Relaxed point defects in Sc2Ti2O7 (C2/m)

Each is one defect in a periodic cell, named by the atoms that it adds and removes. Nearby atoms may have rearranged, and its site needn't be the most stable one. Unless it was free, the lattice is the bulk crystal's, which may come from another functional.

One O vacancy (O41Sc12Ti12), relaxed in r2SCANh:
65
Lattice="-0.9282 8.8791 5.0739 0 -17.7582 0 10.4505 -4.4396 -5.0719" pbc="T T T"
Sc 10.434 -19.423 -5.054
Sc 10.434 -7.215 -5.056
O 8.511 -19.245 -4.085
O 8.543 -16.215 -4.123
O 8.55 -10.423 -4.112
O 8.517 -7.389 -4.073
Ti 8.52 -17.723 -3.09
Ti 8.536 -8.913 -3.081
O 6.82 -17.704 -2.508
O 6.85 -8.931 -2.461
Ti 8.507 -4.438 -2.105
Ti 5.104 -17.745 -1.987
Ti 8.274 -13.32 -2.012
Ti 5.116 -8.894 -2.033
O 6.161 -13.318 -1.379
O 9.364 -8.893 -1.37
O 9.347 0.013 -1.374
O 2.978 -17.753 -1.347
O 2.858 -8.886 -1.339
O 6.078 -4.44 -1.337
O 8.365 -5.929 -1.098
O 8.362 -2.953 -1.089
O 5.051 -16.217 -0.993
O 8.252 -14.85 -1.018
O 8.253 -11.786 -1.025
O 5.026 -10.42 -1.036
O 5.05 -7.365 -1.043
O 5.075 -1.52 -1.004
Sc 6.342 -6.089 -0.052
Sc 6.345 -11.645 -0.023
Sc 3.177 -10.553 0.025
Sc 3.171 -7.22 0.004
Sc 6.35 -2.804 -0.034
Sc 3.172 -1.635 0.036
Sc 6.351 2.78 -0.002
Sc 3.18 -16.108 0.054
O 4.496 -11.778 1.037
O 1.269 -10.412 1.027
O 1.271 -7.348 1.02
O 4.471 -5.981 0.995
O 4.447 -2.919 1.006
O 4.472 2.925 1.045
O 1.16 -1.487 1.09
O 1.157 1.49 1.1
O 6.544 -4.445 1.349
O 3.444 0 1.339
O 6.664 4.446 1.341
O 0.158 -13.304 1.372
O 3.362 -8.879 1.381
O 0.176 -4.453 1.376
Ti 1.248 -8.878 2.014
Ti 4.418 -4.453 1.989
Ti 4.407 4.454 2.035
Ti 1.016 -0.002 2.107
O -0.464 -8.879 2.537
O 2.703 -4.494 2.51
O 2.672 4.491 2.463
Ti 1.002 -4.475 3.092
Ti 0.986 4.474 3.083
O 0.979 -5.983 4.125
O 1.012 -2.952 4.087
O 1.005 2.949 4.075
O 0.973 5.983 4.114
Sc -0.912 -2.774 5.056
Sc -0.912 2.775 5.058
